Relaxed structures from a DFT study of the reaction O-InMe(dmp)* + H2O → O-In(OH)(dmp)* + CH4 (co-reactant's ligand exchange; following O-H* + InMe2(dmp) → O-InMe(dmp)* + CH4; the grafted In is bonded to two O of the surface; dmp = 3-dimethylaminopropyl) on amorphous InGaZnO4 with 6.9 OH per nm²

They can include metastable forms, forms that only their symmetry keeps from distorting, and reference structures, such as a clean host or a free molecule. Many lattices were held, and may come from another functional. Learned potentials proposed many of the starting structures, and made any amorphous part.

A slab (6 C, 12 Ga, 30 H, 13 In, 1 N, 56 O and 12 Zn atoms), relaxed in r2SCAN+rVV10 with the first 49 atoms held:
130
Lattice="10.829 0 0 0.3179 10.7511 0 0 0 30" pbc="T T F"
H 6.159 1.301 6.038
H 9.985 6.903 6
O 6.706 1.677 6.732
H 1.832 8.44 6.737
O 10.09 6.826 6.95
O 8.868 9.608 7.05
H 6.772 5.285 7.134
O 2.513 8.651 7.381
H 3.297 10.146 7.561
Zn 3.717 7.121 7.902
Zn 6.086 3.032 8.03
O 6.423 4.947 7.963
O 2.601 5.678 8.016
In 7.698 0.346 8.124
Zn 0.766 6.134 8.088
Ga 9.493 8.29 8.071
O 3.888 10.652 8.162
O 5.386 7.717 8.442
O 4.489 2.702 9.114
O 0.259 7.92 9.051
O 1.716 3.176 9.243
Zn 1.709 9.127 9.236
Ga 4.83 9.322 9.173
O 7.258 2.042 9.269
In 2.622 1.39 9.402
H 9.552 5.044 9.396
O 10.501 5.272 9.447
O 8.415 7.617 9.45
O 6.345 10.305 9.376
In 3.377 4.463 9.578
In 6.727 6.307 9.645
O 9.246 10.39 9.787
O 0.994 0.127 9.881
O 3.435 8.628 10.243
In 5.629 1.426 10.6
O 8.09 4.944 10.619
O 4.987 5.459 10.582
Ga 10.218 0.599 10.681
O 9.913 2.411 10.734
Zn 8.079 2.971 10.749
In 10.23 7.105 10.838
In 7.68 9.351 10.783
In 0.573 3.853 10.89
O 3.678 0.929 11.12
O 2.184 5.177 11.183
Zn 4.381 7.154 11.381
O 6.286 7.765 11.385
O 6.467 2.804 11.964
Zn 2.419 8.978 11.968
O 0.563 8.508 11.885
O 6.588 0.076 11.983
O 1.542 2.313 12.087
O 10.396 5.534 12.209
Zn 5.663 4.577 12.29
Ga 8.674 4.973 12.449
O 9.961 0.346 12.535
O 8.76 8.317 12.466
Ga 2.902 1.195 12.876
O 3.303 7.324 12.912
Ga 7.106 7.536 13.09
Ga 10.28 9.337 13.101
O 8.889 3.267 13.189
O 7.16 5.705 13.213
In 2.281 5.443 13.271
O 3.029 10.112 13.34
In 10.774 2.186 13.443
In 6.577 1.291 13.596
O 4.251 4.617 13.658
O 4.474 1.639 13.901
O 6.002 8.492 14.216
Zn 4.091 8.625 14.161
O 0.948 4.064 14.4
O 1.652 1.369 14.497
Ga 4.719 3.247 14.767
O 1.235 6.626 14.799
O 10.798 9.602 14.861
O 7.484 0.054 15.046
Ga 8.43 3.384 15.006
O 6.609 2.974 15.068
Zn 1.879 10.318 15.209
H 1.783 7.293 15.268
O 9.121 5.016 15.449
O 9.763 2.135 15.473
Ga 7.072 9.2 15.548
O 8.347 7.867 15.55
Ga 0.184 5.295 15.685
O 2.889 8.691 15.733
Zn 9.275 0.323 15.772
In 1.444 2.603 16.141
O 3.618 3.26 16.293
Zn 10.234 8.38 16.265
H 3.505 4.159 16.632
Ga 8.408 6.346 16.643
H 3.291 8.72 16.609
H 6.775 4.636 16.863
O 1.413 0.675 17.042
O 10.286 6.631 17.036
O 0.928 4.322 17.131
O 6.206 9.256 17.178
O 6.975 5.449 17.345
O 9.962 10.016 17.385
H 6.027 10.158 17.464
H 0.648 0.417 17.578
H 2.668 6.879 17.599
H 7.2 8.27 18.07
H 9.298 9.905 18.074
O 7.89 7.63 18.411
C 2.328 7.031 18.633
H 3.99 4.802 18.699
H 2.025 8.078 18.723
H 2.905 2.846 18.753
In 0.64 5.665 18.799
H 7.378 6.946 18.865
H 8.9 4.916 19.307
H 4.403 7.128 19.305
C 3.448 6.673 19.605
C 3.682 5.167 19.686
C 2.616 2.996 19.794
C 9.79 4.939 19.943
H 1.666 2.485 19.972
N 2.471 4.423 20.07
H 9.988 3.919 20.283
H 3.387 2.536 20.433
H 4.508 4.932 20.38
H 3.228 7.068 20.604
H 9.582 5.563 20.815
C 2.148 4.627 21.48
H 1.25 4.061 21.732
H 1.948 5.683 21.678
H 2.971 4.297 22.134

A slab (6 C, 12 Ga, 30 H, 13 In, 1 N, 56 O and 12 Zn atoms), relaxed in r2SCAN+rVV10 with the first 49 atoms held:
130
Lattice="10.829 0 0 0.3179 10.7511 0 0 0 30" pbc="T T F"
H 6.159 1.301 6.038
H 9.985 6.903 6
O 6.706 1.677 6.732
H 1.832 8.44 6.737
O 10.09 6.826 6.95
O 8.868 9.608 7.05
H 6.772 5.285 7.134
O 2.513 8.651 7.381
H 3.297 10.146 7.561
Zn 3.717 7.121 7.902
Zn 6.086 3.032 8.03
O 6.423 4.947 7.963
O 2.601 5.678 8.016
In 7.698 0.346 8.124
Zn 0.766 6.134 8.088
Ga 9.493 8.29 8.071
O 3.888 10.652 8.162
O 5.386 7.717 8.442
O 4.489 2.702 9.114
O 0.259 7.92 9.051
O 1.716 3.176 9.243
Zn 1.709 9.127 9.236
Ga 4.83 9.322 9.173
O 7.258 2.042 9.269
In 2.622 1.39 9.402
H 9.552 5.044 9.396
O 10.501 5.272 9.447
O 8.415 7.617 9.45
O 6.345 10.305 9.376
In 3.377 4.463 9.578
In 6.727 6.307 9.645
O 9.246 10.39 9.787
O 0.994 0.127 9.881
O 3.435 8.628 10.243
In 5.629 1.426 10.6
O 8.09 4.944 10.619
O 4.987 5.459 10.582
Ga 10.218 0.599 10.681
O 9.913 2.411 10.734
Zn 8.079 2.971 10.749
In 10.23 7.105 10.838
In 7.68 9.351 10.783
In 0.573 3.853 10.89
O 3.678 0.929 11.12
O 2.184 5.177 11.183
Zn 4.381 7.154 11.381
O 6.286 7.765 11.385
O 6.467 2.804 11.964
Zn 2.419 8.978 11.968
O 0.558 8.514 11.887
O 6.581 0.071 11.978
O 1.537 2.321 12.101
O 10.397 5.536 12.209
Zn 5.667 4.574 12.294
Ga 8.676 4.972 12.443
O 9.954 0.35 12.533
O 8.76 8.314 12.477
Ga 2.899 1.194 12.878
O 3.309 7.325 12.91
Ga 7.1 7.536 13.076
Ga 10.278 9.343 13.112
O 8.9 3.292 13.223
O 7.175 5.707 13.227
In 2.295 5.436 13.271
O 3.036 10.112 13.334
In 10.768 2.178 13.459
In 6.579 1.274 13.599
O 4.259 4.61 13.662
O 4.473 1.63 13.899
O 6.018 8.455 14.231
Zn 4.105 8.629 14.161
O 0.936 4.061 14.42
O 1.651 1.365 14.503
Ga 4.723 3.235 14.769
O 1.288 6.603 14.81
O 10.802 9.613 14.866
O 7.495 0.023 15.025
Ga 8.415 3.373 15.034
O 6.606 2.946 15.051
Zn 1.883 10.312 15.212
H 1.819 7.291 15.271
O 9.754 2.128 15.487
O 9.116 4.981 15.582
Ga 7.009 9.219 15.602
Ga 0.237 5.295 15.717
O 8.332 7.941 15.741
O 2.902 8.694 15.728
Zn 9.242 0.322 15.83
In 1.433 2.583 16.159
O 3.61 3.245 16.286
Zn 10.286 8.466 16.343
H 3.492 4.143 16.628
H 3.363 8.753 16.575
Ga 8.553 6.375 16.672
O 10.404 6.684 17.042
O 5.858 9.492 17.01
O 1.404 0.662 17.051
H 5.604 10.421 17.059
O 0.949 4.31 17.163
H 2.933 6.785 17.501
O 9.966 10.065 17.45
H 0.643 0.404 17.594
O 7.319 6.091 17.965
H 9.241 9.815 18.059
H 7.471 5.267 18.439
H 7 9.137 18.354
C 2.611 6.971 18.534
H 4.159 4.672 18.628
H 2.36 8.033 18.607
H 2.962 2.785 18.71
In 0.866 5.704 18.812
H 7.697 7.894 18.887
O 7.787 8.861 18.872
H 4.693 6.991 19.19
C 3.723 6.583 19.506
C 3.888 5.071 19.612
C 2.72 2.952 19.76
H 9.181 5.875 19.842
H 9.714 4.175 19.891
H 1.755 2.486 19.978
N 2.651 4.387 20.034
C 10.015 5.211 20.073
H 4.713 4.811 20.297
H 3.493 2.46 20.371
H 3.527 7.005 20.499
H 10.252 5.324 21.133
C 2.393 4.604 21.458
H 1.485 4.073 21.747
H 2.248 5.666 21.664
H 3.229 4.237 22.074

A slab (6 C, 12 Ga, 30 H, 13 In, 1 N, 56 O and 12 Zn atoms), relaxed in r2SCAN+rVV10 with the first 49 atoms held:
130
Lattice="10.829 0 0 0.3179 10.7511 0 0 0 30" pbc="T T F"
H 6.159 1.301 6.038
H 9.985 6.903 6
O 6.706 1.677 6.732
H 1.832 8.44 6.737
O 10.09 6.826 6.95
O 8.868 9.608 7.05
H 6.772 5.285 7.134
O 2.513 8.651 7.381
H 3.297 10.146 7.561
Zn 3.717 7.121 7.902
Zn 6.086 3.032 8.03
O 6.423 4.947 7.963
O 2.601 5.678 8.016
In 7.698 0.346 8.124
Zn 0.766 6.134 8.088
Ga 9.493 8.29 8.071
O 3.888 10.652 8.162
O 5.386 7.717 8.442
O 4.489 2.702 9.114
O 0.259 7.92 9.051
O 1.716 3.176 9.243
Zn 1.709 9.127 9.236
Ga 4.83 9.322 9.173
O 7.258 2.042 9.269
In 2.622 1.39 9.402
H 9.552 5.044 9.396
O 10.501 5.272 9.447
O 8.415 7.617 9.45
O 6.345 10.305 9.376
In 3.377 4.463 9.578
In 6.727 6.307 9.645
O 9.246 10.39 9.787
O 0.994 0.127 9.881
O 3.435 8.628 10.243
In 5.629 1.426 10.6
O 8.09 4.944 10.619
O 4.987 5.459 10.582
Ga 10.218 0.599 10.681
O 9.913 2.411 10.734
Zn 8.079 2.971 10.749
In 10.23 7.105 10.838
In 7.68 9.351 10.783
In 0.573 3.853 10.89
O 3.678 0.929 11.12
O 2.184 5.177 11.183
Zn 4.381 7.154 11.381
O 6.286 7.765 11.385
O 6.467 2.804 11.964
Zn 2.419 8.978 11.968
O 0.564 8.51 11.881
O 6.588 0.074 11.991
O 1.534 2.313 12.085
O 10.398 5.537 12.21
Zn 5.667 4.574 12.292
Ga 8.675 4.974 12.444
O 9.949 0.348 12.531
O 8.763 8.317 12.456
Ga 2.897 1.2 12.872
O 3.304 7.328 12.912
Ga 7.113 7.534 13.086
Ga 10.28 9.337 13.096
O 8.894 3.282 13.202
O 7.167 5.705 13.218
In 2.284 5.44 13.269
O 3.033 10.115 13.335
In 10.766 2.183 13.447
In 6.563 1.272 13.616
O 4.253 4.621 13.659
O 4.465 1.643 13.896
O 6.005 8.469 14.224
Zn 4.096 8.635 14.152
O 0.941 4.06 14.403
O 1.653 1.375 14.489
Ga 4.714 3.246 14.766
O 1.257 6.613 14.802
O 10.806 9.623 14.846
Ga 8.421 3.383 15.016
O 7.43 0.038 15.113
O 6.602 2.971 15.052
Zn 1.881 10.324 15.19
H 1.802 7.281 15.271
O 9.746 2.118 15.466
O 9.117 4.993 15.527
O 8.417 7.891 15.519
Ga 7.066 9.158 15.579
Ga 0.196 5.285 15.692
O 2.895 8.7 15.736
Zn 9.242 0.314 15.786
In 1.446 2.588 16.147
O 3.609 3.278 16.289
Zn 10.296 8.4 16.261
H 3.463 4.184 16.596
Ga 8.464 6.401 16.646
H 3.264 8.799 16.622
H 6.69 4.884 16.914
O 1.414 0.66 17.033
O 10.349 6.645 17.022
O 0.94 4.31 17.139
H 5.643 8.166 17.111
O 6.154 8.984 17.185
O 6.921 5.714 17.349
O 10.011 10.025 17.387
H 0.635 0.396 17.547
H 2.796 6.83 17.594
H 7.34 8.3 18.1
H 9.364 9.852 18.08
O 8.165 7.823 18.425
C 2.445 6.989 18.624
H 2.895 2.796 18.728
H 4.029 4.711 18.706
H 2.172 8.045 18.714
In 0.711 5.677 18.787
H 7.859 7.22 19.113
H 8.942 5.026 19.302
H 4.509 7.021 19.347
C 3.533 6.592 19.617
C 3.723 5.08 19.691
C 2.593 2.941 19.765
H 1.627 2.455 19.923
C 9.819 5.085 19.954
N 2.486 4.369 20.058
H 3.342 2.451 20.408
H 9.976 4.096 20.39
H 4.533 4.818 20.392
H 3.302 6.987 20.613
H 9.611 5.789 20.764
C 2.165 4.564 21.471
H 1.255 4.013 21.715
H 1.989 5.62 21.683
H 2.98 4.205 22.12

A slab (6 C, 12 Ga, 30 H, 13 In, 1 N, 56 O and 12 Zn atoms), relaxed in r2SCAN+rVV10 with the first 49 atoms held:
130
Lattice="10.829 0 0 0.3179 10.7511 0 0 0 30" pbc="T T F"
H 6.159 1.301 6.038
H 9.985 6.903 6
O 6.706 1.677 6.732
H 1.832 8.44 6.737
O 10.09 6.826 6.95
O 8.868 9.608 7.05
H 6.772 5.285 7.134
O 2.513 8.651 7.381
H 3.297 10.146 7.561
Zn 3.717 7.121 7.902
Zn 6.086 3.032 8.03
O 6.423 4.947 7.963
O 2.601 5.678 8.016
In 7.698 0.346 8.124
Zn 0.766 6.134 8.088
Ga 9.493 8.29 8.071
O 3.888 10.652 8.162
O 5.386 7.717 8.442
O 4.489 2.702 9.114
O 0.259 7.92 9.051
O 1.716 3.176 9.243
Zn 1.709 9.127 9.236
Ga 4.83 9.322 9.173
O 7.258 2.042 9.269
In 2.622 1.39 9.402
H 9.552 5.044 9.396
O 10.501 5.272 9.447
O 8.415 7.617 9.45
O 6.345 10.305 9.376
In 3.377 4.463 9.578
In 6.727 6.307 9.645
O 9.246 10.39 9.787
O 0.994 0.127 9.881
O 3.435 8.628 10.243
In 5.629 1.426 10.6
O 8.09 4.944 10.619
O 4.987 5.459 10.582
Ga 10.218 0.599 10.681
O 9.913 2.411 10.734
Zn 8.079 2.971 10.749
In 10.23 7.105 10.838
In 7.68 9.351 10.783
In 0.573 3.853 10.89
O 3.678 0.929 11.12
O 2.184 5.177 11.183
Zn 4.381 7.154 11.381
O 6.286 7.765 11.385
O 6.467 2.804 11.964
Zn 2.419 8.978 11.968
O 0.563 8.511 11.882
O 6.58 0.069 11.985
O 1.538 2.318 12.094
O 10.395 5.537 12.211
Zn 5.665 4.573 12.299
Ga 8.674 4.968 12.446
O 9.95 0.35 12.531
O 8.763 8.318 12.466
Ga 2.902 1.196 12.878
O 3.307 7.321 12.913
Ga 7.108 7.539 13.078
Ga 10.283 9.341 13.104
O 8.898 3.288 13.223
O 7.175 5.709 13.231
In 2.29 5.43 13.273
O 3.044 10.107 13.339
In 10.77 2.179 13.458
In 6.575 1.276 13.603
O 4.258 4.612 13.671
O 4.47 1.634 13.901
O 6.021 8.464 14.237
Zn 4.107 8.619 14.159
O 0.943 4.059 14.416
O 1.657 1.369 14.495
Ga 4.725 3.236 14.779
O 1.266 6.607 14.806
O 10.822 9.62 14.848
O 6.607 2.946 15.042
Ga 8.415 3.361 15.039
O 7.472 0.049 15.076
Zn 1.897 10.318 15.204
H 1.81 7.29 15.259
O 9.76 2.118 15.48
O 9.122 4.967 15.572
O 8.411 7.936 15.601
Ga 7.067 9.196 15.585
Ga 0.233 5.285 15.717
O 2.893 8.676 15.725
Zn 9.257 0.313 15.828
In 1.448 2.579 16.16
O 3.617 3.239 16.298
Zn 10.335 8.44 16.309
Ga 8.528 6.387 16.603
H 3.277 8.674 16.609
H 3.511 4.13 16.658
O 1.447 0.653 17.046
O 10.369 6.67 17.044
O 0.957 4.307 17.157
O 6.101 9.168 17.157
H 5.63 9.993 17.319
O 10.061 10.05 17.418
H 0.668 0.377 17.556
H 2.831 6.797 17.598
H 6.545 6.815 17.699
O 7.216 6.129 17.814
H 9.392 9.814 18.093
H 7.302 9.016 18.446
C 2.48 6.976 18.624
H 2.927 2.802 18.742
H 4.082 4.711 18.736
H 2.204 8.033 18.696
In 0.755 5.662 18.832
O 8.088 8.916 19.029
H 8.148 7.964 19.175
H 4.539 7.037 19.364
H 8.959 5.271 19.499
C 3.566 6.598 19.627
C 3.766 5.088 19.716
C 2.635 2.945 19.783
H 1.67 2.459 19.948
C 9.894 5.056 20.022
N 2.528 4.373 20.078
H 9.95 3.977 20.195
H 3.389 2.456 20.42
H 4.572 4.836 20.424
H 3.323 6.998 20.619
H 9.876 5.562 20.99
C 2.205 4.562 21.493
H 1.284 4.025 21.729
H 2.045 5.62 21.712
H 3.012 4.187 22.141

A slab (5 C, 12 Ga, 26 H, 13 In, 1 N, 56 O and 12 Zn atoms), relaxed in r2SCAN+rVV10 with the first 49 atoms held:
125
Lattice="10.829 0 0 0.3179 10.7511 0 0 0 30" pbc="T T F"
H 6.159 1.301 6.038
H 9.985 6.903 6
O 6.706 1.677 6.732
H 1.832 8.44 6.737
O 10.09 6.826 6.95
O 8.868 9.608 7.05
H 6.772 5.285 7.134
O 2.513 8.651 7.381
H 3.297 10.146 7.561
Zn 3.717 7.121 7.902
Zn 6.086 3.032 8.03
O 6.423 4.947 7.963
O 2.601 5.678 8.016
In 7.698 0.346 8.124
Zn 0.766 6.134 8.088
Ga 9.493 8.29 8.071
O 3.888 10.652 8.162
O 5.386 7.717 8.442
O 4.489 2.702 9.114
O 0.259 7.92 9.051
O 1.716 3.176 9.243
Zn 1.709 9.127 9.236
Ga 4.83 9.322 9.173
O 7.258 2.042 9.269
In 2.622 1.39 9.402
H 9.552 5.044 9.396
O 10.501 5.272 9.447
O 8.415 7.617 9.45
O 6.345 10.305 9.376
In 3.377 4.463 9.578
In 6.727 6.307 9.645
O 9.246 10.39 9.787
O 0.994 0.127 9.881
O 3.435 8.628 10.243
In 5.629 1.426 10.6
O 8.09 4.944 10.619
O 4.987 5.459 10.582
Ga 10.218 0.599 10.681
O 9.913 2.411 10.734
Zn 8.079 2.971 10.749
In 10.23 7.105 10.838
In 7.68 9.351 10.783
In 0.573 3.853 10.89
O 3.678 0.929 11.12
O 2.184 5.177 11.183
Zn 4.381 7.154 11.381
O 6.286 7.765 11.385
O 6.467 2.804 11.964
Zn 2.419 8.978 11.968
O 0.563 8.512 11.881
O 6.581 0.069 11.985
O 1.532 2.31 12.088
O 10.396 5.541 12.211
Zn 5.666 4.572 12.299
Ga 8.673 4.976 12.443
O 9.947 0.351 12.532
O 8.763 8.319 12.463
Ga 2.892 1.195 12.875
O 3.305 7.325 12.911
Ga 7.106 7.545 13.087
Ga 10.281 9.342 13.096
O 8.898 3.292 13.21
O 7.172 5.713 13.227
In 2.292 5.439 13.268
O 3.029 10.11 13.343
In 10.766 2.185 13.45
In 6.547 1.257 13.612
O 4.255 4.614 13.668
O 4.454 1.64 13.899
O 6.005 8.471 14.229
Zn 4.094 8.62 14.168
O 0.942 4.064 14.397
O 1.648 1.375 14.499
Ga 4.717 3.24 14.777
O 1.246 6.625 14.79
O 10.809 9.634 14.849
O 6.597 2.942 15.032
Ga 8.4 3.363 15.019
O 7.429 0.032 15.098
Zn 1.897 10.324 15.214
H 1.799 7.28 15.27
O 9.746 2.126 15.468
O 9.109 4.972 15.543
O 8.392 7.911 15.553
Ga 7.028 9.169 15.613
Ga 0.213 5.288 15.679
O 2.89 8.682 15.744
Zn 9.234 0.322 15.763
In 1.452 2.597 16.153
O 3.617 3.23 16.304
Zn 10.286 8.429 16.257
Ga 8.497 6.375 16.583
H 3.341 8.733 16.596
H 3.559 4.104 16.713
O 1.421 0.672 17.046
O 10.347 6.679 17.016
O 0.942 4.332 17.131
O 6.067 9.037 17.161
O 9.977 10.046 17.388
H 0.645 0.418 17.568
H 5.931 9.883 17.598
O 7.235 6.102 17.828
H 2.911 6.874 17.835
H 6.719 6.918 17.913
H 9.317 9.975 18.085
In 0.683 5.715 18.761
C 2.426 7.015 18.809
H 2.587 2.825 18.884
H 2.158 8.071 18.894
H 3.861 4.648 19.088
H 9.063 5.444 19.416
O 9.892 5.161 19.821
H 4.367 6.933 19.803
H 1.168 2.548 19.918
C 2.177 2.965 19.886
C 3.345 6.556 19.938
C 3.441 5.032 20.026
N 2.123 4.392 20.206
H 2.814 2.417 20.597
H 4.124 4.726 20.833
H 3 6.959 20.896
H 0.611 4.147 21.636
C 1.612 4.573 21.57
H 1.538 5.635 21.807
H 2.278 4.092 22.303

A slab (5 C, 12 Ga, 26 H, 13 In, 1 N, 56 O and 12 Zn atoms), relaxed in r2SCAN+rVV10 with the first 49 atoms held:
125
Lattice="10.829 0 0 0.3179 10.7511 0 0 0 30" pbc="T T F"
H 6.159 1.301 6.038
H 9.985 6.903 6
O 6.706 1.677 6.732
H 1.832 8.44 6.737
O 10.09 6.826 6.95
O 8.868 9.608 7.05
H 6.772 5.285 7.134
O 2.513 8.651 7.381
H 3.297 10.146 7.561
Zn 3.717 7.121 7.902
Zn 6.086 3.032 8.03
O 6.423 4.947 7.963
O 2.601 5.678 8.016
In 7.698 0.346 8.124
Zn 0.766 6.134 8.088
Ga 9.493 8.29 8.071
O 3.888 10.652 8.162
O 5.386 7.717 8.442
O 4.489 2.702 9.114
O 0.259 7.92 9.051
O 1.716 3.176 9.243
Zn 1.709 9.127 9.236
Ga 4.83 9.322 9.173
O 7.258 2.042 9.269
In 2.622 1.39 9.402
H 9.552 5.044 9.396
O 10.501 5.272 9.447
O 8.415 7.617 9.45
O 6.345 10.305 9.376
In 3.377 4.463 9.578
In 6.727 6.307 9.645
O 9.246 10.39 9.787
O 0.994 0.127 9.881
O 3.435 8.628 10.243
In 5.629 1.426 10.6
O 8.09 4.944 10.619
O 4.987 5.459 10.582
Ga 10.218 0.599 10.681
O 9.913 2.411 10.734
Zn 8.079 2.971 10.749
In 10.23 7.105 10.838
In 7.68 9.351 10.783
In 0.573 3.853 10.89
O 3.678 0.929 11.12
O 2.184 5.177 11.183
Zn 4.381 7.154 11.381
O 6.286 7.765 11.385
O 6.467 2.804 11.964
Zn 2.419 8.978 11.968
O 0.556 8.515 11.888
O 6.58 0.069 11.983
O 1.534 2.314 12.091
O 10.397 5.54 12.209
Zn 5.667 4.57 12.296
Ga 8.674 4.977 12.443
O 9.949 0.346 12.536
O 8.756 8.31 12.493
Ga 2.893 1.191 12.878
O 3.311 7.328 12.911
Ga 7.087 7.535 13.074
Ga 10.278 9.34 13.115
O 8.894 3.294 13.212
O 7.167 5.706 13.218
In 2.307 5.44 13.268
O 3.033 10.108 13.339
In 10.759 2.187 13.445
In 6.567 1.263 13.611
O 4.262 4.613 13.669
O 4.462 1.636 13.9
Zn 4.097 8.624 14.179
O 6.016 8.419 14.254
O 0.948 4.068 14.395
O 1.627 1.356 14.493
Ga 4.725 3.236 14.776
O 1.272 6.627 14.79
O 10.777 9.605 14.881
O 6.609 2.947 15.038
Ga 8.409 3.416 15.028
O 7.78 10.748 15.052
Zn 1.891 10.309 15.228
H 1.805 7.283 15.288
O 9.747 2.161 15.478
O 9.11 5.063 15.475
Ga 0.205 5.313 15.653
Ga 6.927 9.22 15.667
Zn 9.233 0.347 15.752
O 2.919 8.703 15.772
O 8.252 7.969 15.98
In 1.43 2.599 16.136
O 3.603 3.233 16.29
Zn 10.207 8.478 16.361
H 3.492 8.882 16.534
H 3.552 4.112 16.69
Ga 8.521 6.317 16.759
O 5.625 9.518 16.91
O 10.393 6.693 17.039
O 1.418 0.691 17.053
O 0.903 4.333 17.119
H 5.559 10.455 17.123
O 10.007 10.149 17.43
H 0.627 0.434 17.553
O 7.467 5.642 18.031
H 2.85 7.062 17.993
H 9.329 10.113 18.112
H 8.095 5.299 18.699
In 0.7 5.682 18.738
H 2.686 2.758 18.772
H 3.861 4.646 18.992
C 2.386 7.03 18.986
H 2.069 8.048 19.22
O 9.789 5.086 19.645
H 1.239 2.426 19.747
C 2.242 2.859 19.763
H 4.368 6.864 19.867
C 3.466 4.944 19.97
C 3.357 6.468 20.021
N 2.163 4.272 20.134
H 2.863 2.293 20.474
H 9.614 5.573 20.456
H 4.178 4.578 20.727
H 3.06 6.781 21.029
C 1.659 4.395 21.503
H 0.689 3.901 21.571
H 1.528 5.447 21.767
H 2.355 3.938 22.224

A slab (5 C, 12 Ga, 26 H, 13 In, 1 N, 56 O and 12 Zn atoms), relaxed in r2SCAN+rVV10 with the first 49 atoms held:
125
Lattice="10.829 0 0 0.3179 10.7511 0 0 0 30" pbc="T T F"
H 6.159 1.301 6.038
H 9.985 6.903 6
O 6.706 1.677 6.732
H 1.832 8.44 6.737
O 10.09 6.826 6.95
O 8.868 9.608 7.05
H 6.772 5.285 7.134
O 2.513 8.651 7.381
H 3.297 10.146 7.561
Zn 3.717 7.121 7.902
Zn 6.086 3.032 8.03
O 6.423 4.947 7.963
O 2.601 5.678 8.016
In 7.698 0.346 8.124
Zn 0.766 6.134 8.088
Ga 9.493 8.29 8.071
O 3.888 10.652 8.162
O 5.386 7.717 8.442
O 4.489 2.702 9.114
O 0.259 7.92 9.051
O 1.716 3.176 9.243
Zn 1.709 9.127 9.236
Ga 4.83 9.322 9.173
O 7.258 2.042 9.269
In 2.622 1.39 9.402
H 9.552 5.044 9.396
O 10.501 5.272 9.447
O 8.415 7.617 9.45
O 6.345 10.305 9.376
In 3.377 4.463 9.578
In 6.727 6.307 9.645
O 9.246 10.39 9.787
O 0.994 0.127 9.881
O 3.435 8.628 10.243
In 5.629 1.426 10.6
O 8.09 4.944 10.619
O 4.987 5.459 10.582
Ga 10.218 0.599 10.681
O 9.913 2.411 10.734
Zn 8.079 2.971 10.749
In 10.23 7.105 10.838
In 7.68 9.351 10.783
In 0.573 3.853 10.89
O 3.678 0.929 11.12
O 2.184 5.177 11.183
Zn 4.381 7.154 11.381
O 6.286 7.765 11.385
O 6.467 2.804 11.964
Zn 2.419 8.978 11.968
O 0.554 8.519 11.882
O 6.561 0.058 11.982
O 1.543 2.343 12.118
O 10.4 5.537 12.207
Zn 5.662 4.564 12.298
Ga 8.678 4.979 12.44
O 9.96 0.342 12.539
O 8.755 8.312 12.491
Ga 2.893 1.198 12.891
O 3.313 7.327 12.904
Ga 7.089 7.544 13.063
Ga 10.283 9.333 13.123
O 8.907 3.297 13.204
O 7.179 5.714 13.233
In 2.313 5.426 13.274
O 3.031 10.114 13.337
In 10.763 2.182 13.46
In 6.535 1.252 13.608
O 4.294 4.645 13.707
O 4.447 1.676 13.91
Zn 4.079 8.621 14.178
O 5.993 8.372 14.265
O 1.618 1.346 14.511
O 0.946 4.065 14.466
O 1.252 6.622 14.71
Ga 4.749 3.265 14.825
O 10.745 9.561 14.901
O 6.62 2.887 15.041
Ga 8.409 3.386 15.011
O 7.761 10.717 15.018
H 1.762 7.286 15.218
Zn 1.86 10.296 15.239
O 9.717 2.117 15.474
O 9.075 5.034 15.521
H 5.795 5.935 15.472
Zn 9.22 0.293 15.721
Ga 0.197 5.356 15.696
Ga 6.905 9.215 15.655
O 2.9 8.697 15.755
O 8.211 7.937 15.97
In 1.412 2.603 16.154
O 3.586 3.227 16.311
O 6.171 5.629 16.309
Ga 7.91 6.186 16.432
Zn 10.127 8.398 16.397
H 3.44 8.825 16.549
H 3.669 4.036 16.832
O 10.635 6.709 17.007
O 5.664 9.531 16.952
H 5.496 10.476 17.036
O 1.381 0.668 17.057
O 0.674 4.225 17.207
O 9.895 10.103 17.431
H 0.593 0.393 17.547
H 9.157 10.053 18.047
H 9.669 2.06 18.198
O 8.332 5.805 18.242
In 10.49 5.413 18.643
H 7.578 5.43 18.705
H 0.394 2.155 19.036
H 7.754 3.204 19.095
C 10.143 2.133 19.18
H 9.883 1.241 19.77
N 9.708 3.36 19.85
C 8.26 3.299 20.059
H 7.906 4.2 20.562
H 7.992 2.428 20.678
H 1.343 5.825 20.737
C 0.256 5.929 20.662
H 10.841 6.976 20.854
H 0.633 3.252 20.963
C 10.417 3.537 21.133
C 10.377 4.982 21.624
H 9.336 5.295 21.768
H 10.005 2.845 21.884
H 10.835 5.003 22.621
